Relaxed surfaces of FeAlSi (I4mm)

Miller indices refer to the conventional cell with roughly a = 3.1 Å, c = 7.8 Å. A slab's termination, or an adsorbate's site, needn't be the most stable one. Unless it was free, the lattice is the bulk crystal's, which may come from another functional.

A (110) slab with O added as an adsorbate (16 Al, 16 Fe, 1 O and 16 Si atoms, net moment 0.6 μB), relaxed in r2SCAN with the first 24 atoms held:
49
Lattice="-8.6278 0 0 -4.3139 -7.7855 0 0 0 20.6109" pbc="T T F"
Al -10.785 -6.431 5.792
Al -6.471 -6.431 5.792
Si -8.628 -5.036 5.771
Si -4.314 -5.036 5.771
Al -8.628 -2.539 5.792
Al -4.314 -2.539 5.792
Si -6.471 -1.143 5.771
Si -2.157 -1.143 5.771
Fe -8.628 -7.763 5.924
Fe -4.314 -7.763 5.924
Fe -6.471 -3.871 5.924
Fe -2.157 -3.871 5.924
Al -8.628 -6.431 7.971
Al -4.314 -6.431 7.971
Si -10.785 -5.007 7.986
Si -6.471 -5.007 7.986
Fe -8.628 -3.903 8.012
Fe -4.314 -3.903 8.012
Al -6.471 -2.538 7.971
Al -2.157 -2.538 7.971
Si -8.628 -1.114 7.986
Si -4.314 -1.114 7.986
Fe -6.471 -0.01 8.012
Fe -2.157 -0.01 8.012
Al -10.785 -6.434 10.148
Al -6.47 -6.434 10.148
Si -8.628 -5.002 10.12
Si -4.314 -5.022 10.118
Fe -10.783 -3.901 10.114
Fe -6.472 -3.901 10.114
Al -8.628 -2.537 10.092
Al -4.314 -2.545 10.136
Si -6.463 -1.111 10.132
Si -2.165 -1.111 10.132
Fe -4.314 -0.007 10.056
Fe -8.628 -0.012 10.175
Fe -10.733 -7.775 12.168
Fe -6.523 -7.775 12.168
Fe -4.314 -3.891 12.2
Fe -8.628 -3.795 12.207
Al -8.628 -6.413 12.303
Si -10.774 -5.018 12.331
Si -6.482 -5.018 12.331
Al -6.431 -2.542 12.319
Al -2.197 -2.542 12.319
Si -8.628 -1.214 12.323
Si -4.314 -1.129 12.317
Al -4.314 -6.388 12.4
O -8.628 -0.016 13.518

A (110) slab with O added as an adsorbate (16 Al, 16 Fe, 1 O and 16 Si atoms, net moment 0.6 μB), relaxed in r2SCAN with the first 24 atoms held:
49
Lattice="-8.6278 0 0 -4.3139 -7.7855 0 0 0 20.6109" pbc="T T F"
Al -10.785 -6.431 5.792
Al -6.471 -6.431 5.792
Si -8.628 -5.036 5.771
Si -4.314 -5.036 5.771
Al -8.628 -2.539 5.792
Al -4.314 -2.539 5.792
Si -6.471 -1.143 5.771
Si -2.157 -1.143 5.771
Fe -8.628 -7.763 5.924
Fe -4.314 -7.763 5.924
Fe -6.471 -3.871 5.924
Fe -2.157 -3.871 5.924
Al -8.628 -6.431 7.971
Al -4.314 -6.431 7.971
Si -10.785 -5.007 7.986
Si -6.471 -5.007 7.986
Fe -8.628 -3.903 8.012
Fe -4.314 -3.903 8.012
Al -6.471 -2.538 7.971
Al -2.157 -2.538 7.971
Si -8.628 -1.114 7.986
Si -4.314 -1.114 7.986
Fe -6.471 -0.01 8.012
Fe -2.157 -0.01 8.012
Fe -8.618 -7.779 10.114
Al -10.787 -6.427 10.104
Al -6.451 -6.444 10.137
Si -8.604 -5.017 10.123
Si -4.305 -5 10.131
Fe -6.458 -3.904 10.074
Al -8.608 -2.545 10.136
Si -6.452 -1.104 10.124
Si -2.148 -1.133 10.121
Fe -8.615 -0.026 10.111
Fe -10.767 -3.903 10.168
Al -4.299 -2.538 10.156
Fe -8.513 -3.88 12.144
Fe -10.757 -7.691 12.212
Fe -4.307 -3.887 12.189
Fe -2.124 -0.007 12.203
Al -4.308 -6.451 12.295
Al -8.54 -6.423 12.338
Si -10.696 -5.091 12.341
Si -6.417 -5.02 12.318
Al -6.417 -2.521 12.312
Si -8.579 -1.152 12.333
Si -4.29 -1.107 12.325
Al -2.121 -2.508 12.41
O -2.538 -3.915 13.485

A (110) slab with S added as an adsorbate (16 Al, 16 Fe, 1 S and 16 Si atoms, net moment 0.5 μB), relaxed in r2SCAN with the first 24 atoms held:
49
Lattice="-8.6278 0 0 -4.3139 -7.7855 0 0 0 20.6109" pbc="T T F"
Al -10.785 -6.431 5.792
Al -6.471 -6.431 5.792
Si -8.628 -5.036 5.771
Si -4.314 -5.036 5.771
Al -8.628 -2.539 5.792
Al -4.314 -2.539 5.792
Si -6.471 -1.143 5.771
Si -2.157 -1.143 5.771
Fe -8.628 -7.763 5.924
Fe -4.314 -7.763 5.924
Fe -6.471 -3.871 5.924
Fe -2.157 -3.871 5.924
Al -8.628 -6.431 7.971
Al -4.314 -6.431 7.971
Si -10.785 -5.007 7.986
Si -6.471 -5.007 7.986
Fe -8.628 -3.903 8.012
Fe -4.314 -3.903 8.012
Al -6.471 -2.538 7.971
Al -2.157 -2.538 7.971
Si -8.628 -1.114 7.986
Si -4.314 -1.114 7.986
Fe -6.471 -0.01 8.012
Fe -2.157 -0.01 8.012
Al -10.785 -6.445 10.075
Al -6.471 -6.426 10.134
Si -8.625 -5.002 10.142
Si -4.316 -5.002 10.142
Fe -6.471 -3.895 10.074
Si -6.471 -1.124 10.122
Si -2.157 -1.11 10.102
Fe -8.627 -0.008 10.103
Fe -4.315 -0.008 10.103
Fe -10.785 -3.911 10.182
Al -8.636 -2.545 10.162
Al -4.306 -2.545 10.162
Fe -6.471 -7.767 12.179
Fe -10.785 -7.704 12.18
Fe -8.636 -3.891 12.216
Fe -4.305 -3.891 12.216
Al -8.585 -6.441 12.314
Al -4.357 -6.441 12.314
Si -10.785 -5.164 12.294
Si -6.471 -5.021 12.326
Al -6.471 -2.528 12.317
Al -2.157 -2.46 12.344
Si -8.614 -1.114 12.324
Si -4.328 -1.114 12.324
S -10.785 -3.907 14.084

A (110) slab with S added as an adsorbate (16 Al, 16 Fe, 1 S and 16 Si atoms, net moment 0.5 μB), relaxed in r2SCAN with the first 24 atoms held:
49
Lattice="-8.6278 0 0 -4.3139 -7.7855 0 0 0 20.6109" pbc="T T F"
Al -10.785 -6.431 5.792
Al -6.471 -6.431 5.792
Si -8.628 -5.036 5.771
Si -4.314 -5.036 5.771
Al -8.628 -2.539 5.792
Al -4.314 -2.539 5.792
Si -6.471 -1.143 5.771
Si -2.157 -1.143 5.771
Fe -8.628 -7.763 5.924
Fe -4.314 -7.763 5.924
Fe -6.471 -3.871 5.924
Fe -2.157 -3.871 5.924
Al -8.628 -6.431 7.971
Al -4.314 -6.431 7.971
Si -10.785 -5.007 7.986
Si -6.471 -5.007 7.986
Fe -8.628 -3.903 8.012
Fe -4.314 -3.903 8.012
Al -6.471 -2.538 7.971
Al -2.157 -2.538 7.971
Si -8.628 -1.114 7.986
Si -4.314 -1.114 7.986
Fe -6.471 -0.01 8.012
Fe -2.157 -0.01 8.012
Al -10.767 -6.438 10.144
Si -8.609 -5.006 10.123
Si -4.304 -5.016 10.115
Fe -10.773 -3.918 10.099
Fe -6.459 -3.884 10.097
Al -8.627 -2.542 10.095
Al -4.292 -2.544 10.129
Si -6.447 -1.12 10.127
Si -2.144 -1.103 10.137
Fe -4.3 -0.009 10.088
Al -6.451 -6.434 10.161
Fe -8.607 -0.011 10.18
Fe -10.709 -7.774 12.177
Fe -4.283 -3.88 12.184
Fe -8.602 -3.815 12.188
Fe -2.129 -0.004 12.209
Al -8.575 -6.416 12.316
Si -10.737 -5.031 12.328
Si -6.45 -4.992 12.304
Al -2.153 -2.557 12.285
Al -6.389 -2.536 12.329
Si -8.556 -1.238 12.334
Si -4.266 -1.137 12.316
Al -4.279 -6.373 12.391
S -0.568 -0.029 14.062

A (110) slab (16 Al, 16 Fe and 16 Si atoms, net moment 0.7 μB), relaxed in RPBE with the first 24 atoms held:
48
Lattice="-8.7655 0 0 -4.3827 -7.8628 0 0 0 20.7141" pbc="T T F"
Al -10.957 -6.48 5.766
Al -6.574 -6.48 5.766
Si -8.765 -5.073 5.768
Si -4.383 -5.073 5.768
Al -8.765 -2.549 5.766
Al -4.383 -2.549 5.766
Si -6.574 -1.142 5.768
Si -2.191 -1.142 5.768
Fe -10.957 -3.94 6.066
Fe -6.574 -3.94 6.066
Fe -8.765 -0.009 6.066
Fe -4.383 -0.009 6.066
Al -8.765 -6.484 8.017
Al -4.383 -6.484 8.017
Si -10.957 -5.067 8.017
Si -6.574 -5.067 8.017
Al -6.574 -2.553 8.017
Al -2.191 -2.553 8.017
Si -8.765 -1.136 8.017
Si -4.383 -1.136 8.017
Fe -8.765 -3.938 8.066
Fe -4.383 -3.938 8.066
Fe -6.574 -0.006 8.066
Fe -2.191 -0.006 8.066
Fe -8.765 -0.005 10.142
Fe -4.383 -0.005 10.143
Al -10.957 -6.482 10.199
Al -6.574 -6.482 10.199
Si -8.765 -5.066 10.196
Si -4.383 -5.065 10.195
Fe -10.957 -3.937 10.152
Fe -6.574 -3.937 10.152
Al -8.765 -2.554 10.198
Al -4.383 -2.554 10.198
Si -6.574 -1.139 10.195
Si -2.191 -1.139 10.195
Fe -8.765 -3.942 12.149
Fe -4.383 -3.941 12.149
Fe -6.574 -0.013 12.142
Fe -2.191 -0.013 12.142
Al -8.765 -6.48 12.45
Al -4.383 -6.48 12.448
Si -10.957 -5.068 12.449
Si -6.574 -5.068 12.449
Si -8.765 -1.139 12.448
Si -4.383 -1.138 12.448
Al -6.574 -2.549 12.451
Al -2.191 -2.549 12.451

A (110) slab with C added as an adsorbate (16 Al, 1 C, 16 Fe and 16 Si atoms, net moment 0.1 μB), relaxed in r2SCAN with the first 24 atoms held:
49
Lattice="-8.6278 0 0 -4.3139 -7.7855 0 0 0 20.6109" pbc="T T F"
Al -10.785 -6.431 5.792
Al -6.471 -6.431 5.792
Si -8.628 -5.036 5.771
Si -4.314 -5.036 5.771
Al -8.628 -2.539 5.792
Al -4.314 -2.539 5.792
Si -6.471 -1.143 5.771
Si -2.157 -1.143 5.771
Fe -8.628 -7.763 5.924
Fe -4.314 -7.763 5.924
Fe -6.471 -3.871 5.924
Fe -2.157 -3.871 5.924
Al -8.628 -6.431 7.971
Al -4.314 -6.431 7.971
Si -10.785 -5.007 7.986
Si -6.471 -5.007 7.986
Fe -8.628 -3.903 8.012
Fe -4.314 -3.903 8.012
Al -6.471 -2.538 7.971
Al -2.157 -2.538 7.971
Si -8.628 -1.114 7.986
Si -4.314 -1.114 7.986
Fe -6.471 -0.01 8.012
Fe -2.157 -0.01 8.012
Fe -8.628 -7.765 10.112
Al -10.777 -6.443 10.109
Al -6.479 -6.443 10.109
Si -8.628 -5.005 10.13
Si -4.314 -5.039 10.093
Fe -10.782 -3.892 10.102
Fe -6.473 -3.892 10.102
Al -8.628 -2.534 10.117
Fe -8.628 -0.027 10.1
Al -4.314 -2.542 10.216
Si -6.449 -1.127 10.154
Si -2.179 -1.127 10.154
Fe -10.8 -7.701 12.172
Fe -6.456 -7.701 12.172
Fe -4.314 -4.045 12.189
Fe -8.628 -3.793 12.204
Al -4.314 -6.472 12.295
Si -10.797 -5.064 12.273
Si -6.459 -5.064 12.273
Si -8.628 -1.179 12.318
Al -8.628 -6.221 12.449
Al -6.382 -2.52 12.397
Al -2.246 -2.52 12.397
Si -4.314 -0.729 12.448
C -4.314 -2.439 12.93
